Relaxed point defects in ZnMgO2 (I41/amd)

Each is one defect in a periodic cell, named by the atoms that it adds and removes. Nearby atoms may have rearranged, and its site needn't be the most stable one. Unless it was free, the lattice is the bulk crystal's, which may come from another functional.

O in place of one Zn atom (Mg20O41Zn19, charge -1, atomic moments summing to 0.9 μB), loosely relaxed in r2SCAN:
80
Lattice="-8.4587 4.2294 0 -4.2294 -8.4587 0 4.2294 0 8.5072" pbc="T T T"
O -10.446 -4.224 0.032
Zn -8.45 -4.226 0.002
O -6.364 -4.196 0.035
Zn -4.209 -4.189 0.001
Mg -2.04 -2.218 0.03
Mg -6.346 -2.119 0.006
Zn -8.452 -0.026 0.007
O -6.313 -0.015 0.041
Mg -6.401 2.18 0.007
O -2.12 -4.254 0.051
O -2.437 -0.304 0.371
Zn -4.232 -6.438 2.035
Zn -0.005 -2.043 2.046
O -6.331 -6.368 2.059
Mg -2.108 -4.255 2.145
Mg -10.625 -4.237 2.075
Mg -6.314 -4.235 2.122
O -10.574 -2.129 2.089
Zn -8.452 -2.116 2.124
O -6.334 -2.115 2.085
Mg -6.351 0 2.144
O -6.332 2.113 2.083
Zn -4.211 2.098 2.109
O -8.432 -4.234 2.157
O -4.223 -4.232 2.172
O -2.109 -2.174 2.171
Zn -4.216 -2.106 2.153
O -8.448 -0.011 2.187
O -4.252 -0.014 2.236
Mg -2.068 -0.012 2.279
O -0.01 -0.007 2.303
Zn -2.111 -6.336 4.226
O -10.551 -4.236 4.204
Mg -8.418 -4.232 4.179
O -6.313 -4.24 4.177
Mg -4.233 -4.243 4.249
O -2.109 -4.237 4.217
Mg -8.447 0.012 4.247
O -6.344 -0.003 4.229
Zn -6.329 2.097 4.233
Zn -6.327 -6.321 4.277
O -4.227 -6.345 4.315
O -8.444 -2.095 4.263
Zn -6.341 -2.136 4.259
O -4.226 -2.12 4.31
Zn -2.091 -2.139 4.274
O 0.028 -2.113 4.327
Mg -4.24 0.006 4.283
O -2.114 0.001 4.286
Mg 0.02 0.002 4.294
O -4.214 2.102 4.281
O -8.387 -4.216 6.145
Zn 2.221 0.011 6.234
O -4.227 -4.219 6.332
Zn -2.1 -4.204 6.349
O 0.019 -4.209 6.324
O -4.234 -0.01 6.331
Mg -4.208 -6.328 6.386
O -2.099 -6.274 6.359
Mg -8.439 -2.146 6.383
O -6.336 -2.111 6.418
Mg -4.232 -2.121 6.381
O -2.099 -2.1 6.427
Mg 0.036 -2.107 6.391
Zn -6.333 -0.003 6.376
Zn -2.132 0.012 6.38
O 0.07 0.004 6.366
O -2.098 2.103 6.439
Mg -4.22 2.18 6.436
Zn -6.393 -4.229 6.467
O 2.137 -2.097 6.452
O 2.823 0.323 8.111
O -4.173 -6.368 8.46
Mg -2.057 -6.244 8.47
O 0.024 -6.149 8.459
Mg -6.373 -2.16 8.506
O -0.012 -2.178 8.475
O -4.212 -2.077 8.466
Zn -0.107 0.032 8.486
O -4.222 1.961 8.489

O in place of one Zn atom (Mg20O41Zn19, charge -3, atomic moments summing to 0.9 μB), loosely relaxed in r2SCAN:
80
Lattice="-8.4587 4.2294 0 -4.2294 -8.4587 0 4.2294 0 8.5072" pbc="T T T"
Mg -6.245 -6.336 0.006
O -10.425 -4.201 0.04
Mg -1.872 -1.961 0.045
Zn -8.424 0.027 0
O -6.291 -0.019 0.024
O -2.03 0.143 0.034
O -6.538 -4.316 0.079
Zn -4.086 -4.256 0.117
O -10.504 0.053 0.06
O -3.694 -1.648 0.547
Zn -4.188 -6.412 2.046
O -6.287 -6.302 2.112
Mg -10.584 -4.193 2.094
Mg -6.319 -4.219 2.113
Mg -2.039 -4.182 2.131
O -10.533 -2.082 2.073
Zn -8.443 -2.108 2.118
O -6.335 -2.106 2.06
Mg -6.272 0.033 2.111
Mg -2.033 0.035 2.089
O -6.31 2.151 2.076
Zn -4.179 2.167 2.125
Zn -8.353 2.251 2.059
O -8.448 -4.221 2.211
O -4.181 -4.213 2.201
O -1.881 -2.092 2.217
O -8.385 -0.014 2.16
Zn -4.235 -2.082 2.277
O 0.06 0.061 2.303
O -4.195 0.17 2.295
O -10.528 -4.195 4.227
Mg -8.43 -4.208 4.241
O -6.299 -4.21 4.184
O -2.075 -4.227 4.191
O -8.418 -2.123 4.234
Zn -2.04 -2.091 4.232
Mg -8.405 0.009 4.182
O -6.293 0.024 4.184
O -2.075 0.056 4.237
Zn -6.277 2.154 4.249
Zn -6.296 -6.311 4.257
O -4.182 -6.311 4.325
Zn -2.075 -6.319 4.276
Mg -4.188 -4.234 4.266
Zn -6.348 -2.098 4.262
O -4.251 -2.086 4.258
O 0.106 -2.088 4.285
Mg 0.062 0.049 4.286
Mg -4.189 0.074 4.283
O -4.198 2.163 4.342
O 0.095 -4.331 6.126
O -8.398 -4.19 6.227
O -2.244 -2.065 6.236
O -4.225 -4.208 6.306
Mg -4.251 -2.105 6.334
Mg 0.11 -2.086 6.261
O -4.236 0.029 6.32
O 0.038 0.004 6.336
Mg -4.179 -6.307 6.385
O -2.073 -6.292 6.413
Mg -8.417 -2.13 6.399
O -6.31 -2.102 6.414
Zn -6.344 0.044 6.398
Zn -2.086 0.002 6.385
O -2.073 2.12 6.42
Mg -4.177 2.195 6.423
Zn -6.385 -4.219 6.463
Zn -1.962 -4.15 6.474
O 2.17 -2.072 6.459
Zn 2.263 0.05 6.516
O -0.555 -2.72 7.889
O -4.233 -2.052 8.436
O 0.056 -6.175 8.463
Zn -4.241 -4.242 8.477
Mg -6.351 -2.14 8.5
Mg -2.218 -2.102 8.502
Zn 0.079 0.1 8.492
O -4.131 2.025 8.463
O -0.013 2.091 8.451
Mg -2.116 2.18 8.501

Mg in place of one O atom (Mg21O39Zn20, charge +2), loosely relaxed in r2SCAN:
80
Lattice="-8.4587 4.2294 0 -4.2294 -8.4587 0 4.2294 0 8.5072" pbc="T T T"
Mg -6.393 -6.282 0.016
O -6.34 -4.221 0.033
Zn -4.226 -4.216 0.018
Mg -10.581 -2.116 0.004
Mg -6.35 -2.109 0.008
O -10.549 0.011 0.034
O -6.363 0.014 0.042
O -2.174 0.013 0.053
O -10.604 -4.241 0.151
Mg -7.807 3.383 1.253
Zn -4.237 -6.605 2.122
O -6.331 -6.37 2.088
Mg -6.278 -4.253 2.128
Mg -2.206 -4.313 2.106
O -10.54 -2.109 2.103
Zn -8.373 -2.076 2.115
O -6.323 -2.1 2.09
Zn -4.262 -2.132 2.126
O -2.18 -2.111 2.063
Mg -6.349 0.021 2.125
Mg -2.235 0.004 2.126
Zn -4.214 2.116 2.125
O -6.424 2.213 2.068
O -4.228 -4.267 2.152
O -8.32 -4.23 2.188
O -8.462 -0.037 2.184
O -4.277 0.032 2.163
Mg -10.205 -4.052 2.258
Zn -0.347 -2.438 2.555
Zn -6.331 -6.348 4.236
O -10.567 -4.224 4.197
O -6.3 -4.235 4.215
Mg -4.229 -4.248 4.235
O -2.097 -4.199 4.211
Zn -6.321 -2.117 4.247
O -6.364 0.021 4.216
O -2.114 -0.024 4.191
O -4.21 -6.367 4.291
Zn -2.119 -6.311 4.274
Mg -8.357 -4.23 4.256
O -8.45 -2.116 4.274
O -4.248 -2.108 4.3
Mg -8.44 -0.068 4.333
Mg -4.26 0.01 4.253
Mg -0.026 0.002 4.305
Zn -6.329 2.115 4.253
O -4.231 2.117 4.263
Zn -2.221 -2.107 4.386
O 0.002 -2.107 4.397
O -8.415 -4.22 6.229
Zn -6.304 -4.23 6.349
O -4.22 -4.238 6.348
Mg -8.43 -2.041 6.316
O -4.231 0.011 6.34
Zn 2.015 -0.01 6.254
Mg -4.22 2.112 6.341
O -2.096 -6.375 6.422
Mg -4.218 -6.34 6.368
Zn -2.114 -4.223 6.411
O 0.006 -4.225 6.356
O -6.344 -2.128 6.428
Mg -4.252 -2.111 6.405
O -2.133 -2.107 6.447
Mg -0.01 -2.125 6.424
O 2.121 -2.074 6.417
Zn -6.334 0.016 6.394
Zn -2.132 0.002 6.371
O -0.029 0.009 6.356
O -2.101 2.124 6.388
Zn -0.325 -8.192 8.049
O -0.003 -6.305 8.422
Mg -2.023 2.047 8.407
O -4.222 2.193 8.406
O -4.231 -6.326 8.47
Zn -4.208 -4.217 8.49
O -4.24 -2.122 8.49
O -0.004 -2.108 8.475
Mg 2.112 -2.108 8.495
Zn -4.23 0.029 8.495
Zn -0.022 -0.013 8.503

Mg in place of one O atom (Mg21O39Zn20, charge +4), loosely relaxed in r2SCAN:
80
Lattice="-8.4587 4.2294 0 -4.2294 -8.4587 0 4.2294 0 8.5072" pbc="T T T"
O -8.477 -6.32 0.041
Mg -6.299 -6.308 0.024
O -6.311 -4.212 0.041
O -2.108 -4.229 0.048
Mg -10.584 -2.089 0.01
Mg -6.364 -2.112 0.015
O -4.15 -2.047 0.042
Zn -4.319 0.016 0.005
O -6.371 -0.011 0.061
O -10.958 -4.273 0.222
O -1.679 -0.019 0.269
Mg 0.009 -1.021 1.101
O -6.243 -6.364 2.1
O -2.207 -6.394 2.098
Zn -4.219 -6.18 2.132
O -8.42 -4.266 2.119
Mg -2.109 -4.278 2.12
Mg -6.294 -4.209 2.117
Zn -8.422 -2.164 2.115
O -6.337 -2.129 2.089
Zn -4.268 -2.118 2.132
O -1.76 -1.954 2.062
Mg -6.376 -0.062 2.118
O -4.286 0.035 2.132
Zn -4.177 2.127 2.126
O -6.746 2.274 2.052
Mg -10.378 -4.184 2.156
O -4.167 -4.158 2.176
O -8.485 -0.177 2.185
Mg -2.315 0.048 2.184
Zn -0.029 -2.605 2.707
O 2.028 -0.009 4.144
Zn -2.126 -6.345 4.248
Mg -8.409 -4.234 4.179
O -6.303 -4.237 4.17
O -2.083 -4.206 4.227
Zn -6.324 -2.125 4.237
O -4.202 -2.1 4.246
O -6.389 0.021 4.191
Mg -4.28 -0.006 4.248
O -2.061 0.015 4.185
O -4.252 2.101 4.191
O -4.205 -6.378 4.268
Zn -6.317 -6.342 4.258
Mg -4.19 -4.214 4.255
O -8.475 -2.153 4.261
Zn -6.337 2.122 4.312
Zn -2.148 -2.087 4.372
Mg -8.461 -0.142 4.366
O -0.025 -2.034 4.492
Mg -0.024 0.028 4.488
O -8.465 -4.268 6.127
Zn -6.297 -4.249 6.244
Mg 0.006 -6.218 6.272
O -4.249 -0.036 6.273
Zn 2.106 -0.004 6.269
Mg -4.227 2.085 6.296
Mg -4.206 -6.32 6.416
O -4.226 -4.237 6.363
Zn -2.099 -4.206 6.399
O 0.019 -4.204 6.359
O -6.371 -2.17 6.411
Mg -4.25 -2.115 6.387
O 2.109 -2.064 6.408
Zn -6.323 0.009 6.395
Zn -2.173 0.004 6.413
O -2.084 2.131 6.383
O -2.088 -6.386 6.452
O -2.122 -2.092 6.471
Mg 0.007 -2.109 6.477
O 0.029 0.042 6.473
Zn -8.441 -3.77 7.909
O -4.224 1.948 8.26
Mg -2.153 2.07 8.441
O 0.015 -6.177 8.469
Zn -4.14 -4.222 8.468
Zn 0.027 -4.149 8.497
O -4.281 -2.172 8.487
Mg 2.162 -2.149 8.453
Zn -4.248 -0.028 8.479

Mg in place of one O atom (Mg21O39Zn20, charge -2), loosely relaxed in r2SCAN:
80
Lattice="-8.4587 4.2294 0 -4.2294 -8.4587 0 4.2294 0 8.5072" pbc="T T T"
Mg -6.284 -6.374 0.016
Zn -8.41 -4.231 0.024
Mg -2.2 -2.22 0.012
O -2.38 -0.04 0
Mg -6.393 2.118 0.023
Zn -4.229 -4.275 0.064
O -6.352 -4.243 0.064
O -2.107 -4.242 0.054
Zn -8.432 -0.051 0.094
O -6.319 -0.035 0.056
O -10.435 -4.157 0.153
Mg -3.591 -7.498 1.153
O -10.436 -2.194 1.983
Zn 0.016 -1.546 2.019
O -6.551 -6.304 2.058
Mg -2.094 -4.263 2.132
Mg -6.352 -4.219 2.147
O -6.337 -2.134 2.089
Zn -4.234 -2.138 2.142
O -2.155 -2.141 2.067
Mg -6.374 -0.015 2.14
Mg -2.176 0.032 2.085
O -6.227 2.048 2.088
Zn -4.244 2.03 2.114
Zn -8.422 -2.11 2.157
O -8.444 -0.058 2.187
O -4.265 -0.076 2.202
Mg -10.258 -4.388 2.261
O -8.352 -4.207 2.252
O -4.252 -4.215 2.26
Zn -4.579 -6.225 2.678
Zn -2.149 -6.354 4.199
O -2.112 -4.259 4.201
O -10.538 -4.234 4.249
Zn -2.057 -2.117 4.191
Mg -8.467 0.009 4.221
O -6.35 -0.035 4.205
Mg -4.243 -0.049 4.23
O -2.128 0.014 4.184
Zn -6.415 2.07 4.243
Mg -8.405 -4.246 4.284
O -6.321 -4.249 4.252
O -8.463 -2.138 4.319
Zn -6.339 -2.133 4.264
O -4.196 -2.131 4.313
Mg -0.003 0.027 4.254
O -4.261 2.078 4.303
Mg -4.212 -4.17 4.36
O -0.01 -2.131 4.358
Zn -2.195 2.104 4.392
O -4.234 -6.215 4.6
O -8.45 -4.293 6.264
O 0.002 -4.232 6.281
O -4.225 -0.057 6.252
O -0.053 -0.017 6.319
Zn 2.03 0.005 6.33
Mg -4.267 1.985 6.313
Zn -2.082 -4.259 6.387
O -4.22 -4.179 6.41
Mg -8.457 -2.123 6.357
O -6.299 -2.127 6.382
Mg -4.174 -2.105 6.363
O -2.101 -2.134 6.42
Mg -0.022 -2.144 6.384
O 2.087 -2.139 6.424
Zn -6.368 -0.009 6.365
Zn -2.133 -0.034 6.385
O -2.105 -6.361 6.461
Mg -4.233 -6.334 6.508
Zn -6.354 -4.233 6.476
O -2.144 2.107 6.47
Zn 3.855 -0.42 8.202
O 0.107 -6.216 8.316
O -4.253 1.849 8.294
O -4.149 -2.077 8.414
Mg -6.162 -2.004 8.392
O -4.271 -6.33 8.477
Mg -2.096 -2.15 8.506
O -0.034 -2.21 8.453
Zn -0.097 -0.027 8.506

Mg in place of one O atom (Mg21O39Zn20, charge +3, atomic moments summing to 0.5 μB), loosely relaxed in r2SCAN:
80
Lattice="-8.4587 4.2294 0 -4.2294 -8.4587 0 4.2294 0 8.5072" pbc="T T T"
Mg -6.32 -6.304 0.023
O -6.327 -4.212 0.038
Zn -4.208 -4.171 0.006
O -2.099 -4.222 0.045
Mg -10.573 -2.082 0.012
Mg -6.364 -2.112 0.01
O -4.163 -2.063 0.024
O -6.361 -0.008 0.048
O -4.25 2.127 0.019
O -10.873 -4.254 0.163
O -1.79 -0.006 0.185
Mg 0.002 -0.902 1.164
O -2.151 -6.37 2.101
O -6.299 -6.346 2.099
Zn -4.221 -6.324 2.141
O -8.44 -4.259 2.128
Mg -2.12 -4.281 2.119
Mg -6.297 -4.227 2.115
Zn -8.424 -2.157 2.115
O -6.329 -2.132 2.086
Zn -4.25 -2.124 2.133
O -1.828 -1.998 2.074
Mg -6.353 -0.054 2.113
O -4.267 0.025 2.135
Zn -4.21 2.125 2.123
O -6.653 2.223 2.062
Mg -10.418 -4.17 2.168
O -4.18 -4.198 2.168
O -8.469 -0.159 2.188
Mg -2.28 0.064 2.187
Zn -0.016 -2.581 2.656
Mg -8.419 -4.231 4.191
O -6.313 -4.237 4.174
Mg -4.201 -4.227 4.245
O -2.086 -4.208 4.226
Zn -6.324 -2.128 4.234
O -6.378 0.012 4.196
O -2.096 0.011 4.21
O -4.248 2.102 4.213
O -6.385 4.223 4.174
O -4.21 -6.355 4.298
Zn -6.328 -6.34 4.26
Zn -2.124 -6.341 4.254
O -8.466 -2.137 4.27
O -4.206 -2.106 4.255
Mg -4.269 -0.002 4.256
Zn -6.322 2.119 4.315
Zn -2.144 -2.094 4.353
Mg -8.458 -0.119 4.361
Mg -0.016 0.025 4.385
O -0.012 -2.067 4.461
O -8.459 -4.262 6.144
Mg 0.007 -6.22 6.279
Zn -6.296 -4.247 6.256
O -4.248 -0.024 6.298
Zn 2.094 -0.004 6.295
Mg -4.224 2.09 6.327
O -2.092 -6.371 6.447
Mg -4.217 -6.332 6.405
O -4.231 -4.235 6.365
Zn -2.109 -4.207 6.405
O 0.016 -4.207 6.361
O -6.365 -2.158 6.413
Mg -4.243 -2.113 6.388
O 2.115 -2.078 6.416
Zn -6.328 0.009 6.398
Zn -2.152 0.007 6.396
O 0.021 0.029 6.426
O -2.096 2.13 6.392
O -2.121 -2.097 6.459
Mg 0.004 -2.111 6.455
Zn -8.444 -3.804 7.928
O -4.223 2.013 8.326
O 0.012 -6.202 8.452
Zn -4.179 -4.224 8.48
O -4.269 -2.161 8.478
Mg 2.163 -2.136 8.47
Zn -4.236 -0.007 8.488
Zn -0.055 0.008 8.499
Mg -2.153 2.083 8.458

Mg in place of one O atom (Mg21O39Zn20, charge +1, atomic moments summing to 0.7 μB), loosely relaxed in r2SCAN:
80
Lattice="-8.4587 4.2294 0 -4.2294 -8.4587 0 4.2294 0 8.5072" pbc="T T T"
O -6.359 -4.214 0.03
Zn -4.233 -4.203 0.027
Mg -6.365 -2.102 0.011
O -10.546 0.013 0.03
O -6.357 0.013 0.038
Zn -4.241 -0.015 0.004
O -2.158 0.003 0.026
Zn -8.466 0.06 0.013
O -10.607 -4.262 0.137
Mg -7.784 3.218 1.323
O -2.333 -2.161 2.038
O -6.237 2.223 2.028
Zn -4.225 -6.715 2.065
O -6.363 -6.378 2.073
Mg -6.286 -4.26 2.123
Mg -2.235 -4.298 2.104
O -10.499 -2.078 2.095
O -6.337 -2.079 2.09
Zn -4.313 -2.14 2.131
Zn -8.383 -2.04 2.123
Mg -2.228 -0.034 2.112
Mg -6.354 0.073 2.124
Zn -4.199 2.119 2.12
O -4.257 -4.295 2.152
O -8.306 -4.192 2.185
Mg -10.196 -4.029 2.232
O -8.468 0.014 2.204
O -4.273 0.02 2.159
Zn -0.51 -2.369 2.657
Zn -6.316 -6.36 4.209
Mg -4.239 -4.259 4.223
O -10.562 -4.227 4.192
O -6.311 -4.232 4.218
O -2.113 -4.188 4.212
O -6.353 0.03 4.214
Mg -4.258 0.014 4.246
O -2.111 -0.043 4.188
Zn -6.345 2.123 4.234
O -4.212 -6.383 4.28
Zn -2.126 -6.311 4.255
Mg -8.371 -4.226 4.258
O -8.447 -2.106 4.286
Zn -6.332 -2.106 4.254
O -4.272 -2.111 4.32
Mg -8.437 -0.049 4.334
Mg -0.014 -0.038 4.302
O -4.217 2.124 4.281
Zn -2.26 -2.107 4.434
O 0.009 -2.158 4.501
Mg -4.2 -6.345 6.342
O -8.437 -4.2 6.263
Zn -6.307 -4.228 6.35
O -4.224 -4.233 6.337
Mg -8.442 -2.041 6.32
O -4.225 0.01 6.329
Zn 2.053 -0.01 6.299
Mg -4.217 2.12 6.335
O -2.1 -6.359 6.392
Zn -2.112 -4.227 6.408
O 0.002 -4.226 6.36
O -6.346 -2.125 6.426
Mg -4.267 -2.101 6.414
O 2.13 -2.083 6.425
Zn -6.333 0.03 6.394
Zn -2.13 0.004 6.374
O -0.021 0.006 6.356
O -2.083 2.121 6.357
O -2.15 -2.105 6.462
Mg -0.005 -2.127 6.459
Zn -0.222 -8.169 8.162
O -4.173 2.161 8.35
O -4.195 -6.331 8.418
O -0.003 -6.231 8.373
Mg -1.969 2.037 8.366
Mg -2.145 -6.29 8.498
Zn -4.208 -4.218 8.487
Mg -6.347 -2.099 8.506
O -4.242 -2.108 8.485
O -0.026 -2.109 8.464
Mg 2.129 -2.113 8.495

Mg in place of one O atom (Mg21O39Zn20, charge -1, atomic moments summing to 0.7 μB), loosely relaxed in r2SCAN:
80
Lattice="-8.4587 4.2294 0 -4.2294 -8.4587 0 4.2294 0 8.5072" pbc="T T T"
Mg -6.295 -6.362 0.017
O -2.124 -4.253 0.041
Zn -8.414 -4.229 0.025
Mg -2.204 -2.228 0.008
O -6.317 -0.03 0.048
Zn -4.295 -0.033 0.001
O -2.304 -0.031 0.006
Mg -6.385 2.106 0.023
Zn -4.233 -4.298 0.055
O -10.476 -4.173 0.138
O -6.341 -4.243 0.055
Zn -8.433 -0.055 0.081
Mg -3.581 -7.485 1.191
O -10.435 -2.201 1.985
Zn 0.003 -1.628 2.026
O -6.545 -6.303 2.063
Mg -2.101 -4.266 2.129
Mg -6.353 -4.212 2.146
O -6.338 -2.127 2.093
Zn -4.235 -2.14 2.139
O -2.153 -2.14 2.072
Mg -6.373 -0.014 2.135
Mg -2.178 0.03 2.1
Zn -4.243 2.034 2.12
O -6.246 2.057 2.098
O -8.347 -4.206 2.238
Zn -8.421 -2.1 2.15
O -4.259 -0.07 2.188
O -8.45 -0.035 2.175
Mg -10.244 -4.393 2.255
O -4.255 -4.22 2.251
Zn -4.589 -6.208 2.687
Zn -2.151 -6.349 4.198
O -2.112 -4.256 4.206
O -10.552 -4.233 4.236
Zn -2.069 -2.118 4.199
Mg -8.469 0.012 4.217
O -6.353 -0.026 4.207
Mg -4.244 -0.047 4.23
O -2.121 0.018 4.192
Mg -8.407 -4.241 4.293
O -6.327 -4.249 4.262
O -8.465 -2.139 4.314
Zn -6.341 -2.127 4.259
O -4.203 -2.128 4.307
O -0.006 -2.103 4.318
Mg -0.01 0.049 4.274
Zn -6.405 2.071 4.251
O -4.264 2.086 4.304
Mg -4.211 -4.168 4.364
Zn -2.197 2.104 4.395
O -4.236 -6.22 4.608
O -8.464 -4.289 6.301
O 0.003 -4.229 6.286
Mg -8.46 -2.119 6.349
O -4.23 -0.056 6.26
O -0.042 -0.014 6.339
Zn 2.034 0.011 6.325
Mg -4.269 1.984 6.312
Zn -2.084 -4.259 6.386
O -4.216 -4.182 6.418
O -6.307 -2.134 6.375
Mg -4.174 -2.106 6.36
O -2.096 -2.131 6.404
Mg -0.019 -2.14 6.376
O 2.087 -2.128 6.416
Zn -6.366 -0.012 6.358
Zn -2.132 -0.032 6.395
O -2.105 -6.365 6.457
Mg -4.232 -6.331 6.514
Zn -6.342 -4.234 6.454
O -2.149 2.113 6.471
Zn -4.57 3.796 8.221
O 0.084 -6.269 8.314
O -4.262 1.858 8.298
O -4.151 -2.086 8.414
Mg -6.168 -2.017 8.383
O -0.027 -2.196 8.455
Mg -2.09 -2.146 8.501
O -0.035 2.122 8.486

Zn in place of one O atom (Mg20O39Zn21, charge +4), loosely relaxed in r2SCAN:
80
Lattice="-8.4587 4.2294 0 -4.2294 -8.4587 0 4.2294 0 8.5072" pbc="T T T"
Mg -6.316 -6.291 0.032
O -6.313 -4.208 0.039
Mg -10.581 -2.069 0.025
Mg -6.359 -2.112 0.014
O -4.162 -2.054 0.019
Zn -4.324 0.006 0.008
O -4.238 2.125 0.032
O -2.104 -4.224 0.051
O -6.377 -0.016 0.055
O -10.943 -4.27 0.239
O -1.737 -0.01 0.251
Zn -0.025 -0.863 1.046
O -6.247 -6.375 2.106
O -2.198 -6.393 2.106
Zn -4.221 -6.188 2.14
O -8.414 -4.263 2.121
Mg -2.113 -4.264 2.134
Mg -6.294 -4.213 2.121
Zn -8.425 -2.145 2.127
O -6.336 -2.128 2.089
Zn -4.26 -2.115 2.136
O -1.873 -2.01 2.101
Mg -6.361 -0.059 2.126
O -4.282 0.021 2.139
Zn -4.208 2.118 2.132
O -6.562 2.184 2.088
Mg -10.375 -4.198 2.167
O -4.174 -4.16 2.179
O -8.481 -0.127 2.207
Mg -2.323 0.041 2.194
Zn 0.01 -2.501 2.55
O 2.031 -0.015 4.141
Zn -2.125 -6.343 4.249
Mg -8.409 -4.236 4.181
O -6.307 -4.239 4.175
O -2.099 -4.222 4.239
Zn -6.326 -2.123 4.236
O -6.374 0.002 4.212
O -2.059 0.002 4.19
O -4.235 2.092 4.209
O -4.213 -6.387 4.271
Zn -6.33 -6.347 4.263
Mg -0.004 -4.304 4.326
Mg -4.2 -4.218 4.259
O -8.475 -2.136 4.254
O -4.21 -2.107 4.268
Zn -2.141 -2.108 4.348
Mg -4.27 -0.012 4.262
Zn -6.317 2.104 4.316
O -0.008 -2.069 4.407
Mg -0.022 0.012 4.473
O -8.47 -4.293 6.13
Mg 0.001 -6.182 6.243
Zn -6.295 -4.256 6.237
O 0.018 -4.192 6.345
O -4.249 -0.031 6.303
Zn 2.095 -0.008 6.261
Mg -4.224 2.079 6.316
Mg -4.214 -6.336 6.417
O -4.233 -4.248 6.377
Zn -2.106 -4.201 6.395
O -6.385 -2.183 6.434
Mg -4.248 -2.124 6.392
Mg 0.004 -2.112 6.438
O 2.115 -2.066 6.42
Zn -6.327 0.009 6.393
Zn -2.165 -0.002 6.409
O -2.095 2.131 6.406
O -2.08 -6.392 6.457
O -2.12 -2.094 6.459
O 0.026 0.024 6.462
Zn -8.436 -3.722 7.869
O -4.225 1.957 8.327
O 0.009 -6.176 8.491
Zn -4.137 -4.228 8.483
Zn 0.023 -4.148 8.498
O -4.284 -2.173 8.496
Mg 2.147 -2.152 8.472
Zn -4.245 -0.047 8.49
Mg -2.145 2.065 8.469

Zn in place of one O atom (Mg20O39Zn21, charge -2), loosely relaxed in r2SCAN:
80
Lattice="-8.4587 4.2294 0 -4.2294 -8.4587 0 4.2294 0 8.5072" pbc="T T T"
Mg -6.295 -6.375 0.014
O -2.112 -4.235 0.045
Mg -10.619 -2.127 0.023
Mg -2.081 -2.117 0.004
Mg -6.391 2.148 0.02
O -10.419 -4.208 0.082
O -6.382 -4.222 0.059
O -6.327 -0.023 0.052
Zn 0.026 0.018 1.896
O -6.473 -6.353 2.085
Mg -6.338 -4.256 2.139
Mg -2.103 -4.225 2.124
Zn -4.29 -2.161 2.123
O -2.297 -2.182 2.077
Zn -8.38 -2.073 2.135
O -6.343 -2.119 2.083
O -10.357 -2.035 2.103
Mg -2.363 -0.056 2.078
Mg -6.34 0.019 2.136
Zn -8.479 2.047 2.127
O -6.193 2.106 2.099
Zn -4.22 2.112 2.114
Zn -4.172 -6.254 2.188
O -4.255 -4.276 2.221
Mg -10.312 -4.178 2.188
O -8.36 -4.191 2.232
O -4.319 -0.053 2.21
O -8.42 0.058 2.21
Zn -6.299 -6.369 4.226
Zn -2.133 -6.344 4.241
O -6.317 -4.229 4.231
O -2.107 -4.228 4.213
Zn -2.072 -2.108 4.22
O -6.347 -0.008 4.222
Mg -4.259 -0.018 4.247
O -2.141 -0.013 4.176
Zn -6.381 2.125 4.23
O -10.49 -4.218 4.281
Mg -8.396 -4.239 4.269
Mg -4.214 -4.222 4.295
Mg 0.007 -4.215 4.269
O -8.422 -2.1 4.312
Zn -6.33 -2.113 4.28
O -4.236 -2.138 4.306
Mg 0.02 0.001 4.329
O -4.215 2.1 4.306
O 0.002 -2.164 4.437
O -4.229 -6.269 4.465
Mg 0.005 -6.296 6.342
O -8.418 -4.234 6.272
O -0.003 -4.212 6.295
O -4.226 -0.049 6.262
O -0.052 -0.005 6.332
Mg -4.224 2.053 6.328
O -2.11 -6.351 6.418
Mg -4.229 -6.329 6.437
Zn -6.293 -4.236 6.394
O -4.203 -4.195 6.357
Zn -2.096 -4.236 6.381
O -6.324 -2.124 6.418
Mg -4.218 -2.116 6.375
O -2.126 -2.115 6.425
Mg -0.009 -2.128 6.413
O 2.113 -2.118 6.418
Zn -6.354 0 6.397
Zn -2.137 0.002 6.368
Zn 2.069 -0.005 6.385
O -2.111 2.117 6.423
Zn -8.542 -4.244 8.204
O 0.002 -6.144 8.309
O -4.214 1.889 8.302
O -4.242 -6.323 8.45
O -4.2 -2.074 8.446
Zn -4.186 -4.23 8.504
Zn 0 -4.205 8.475
O -0.046 -2.182 8.452
Mg -2.122 -2.126 8.497
Zn -4.242 -0.051 8.463
Zn -0.104 0.014 8.477
O 1.843 -0.026 8.49
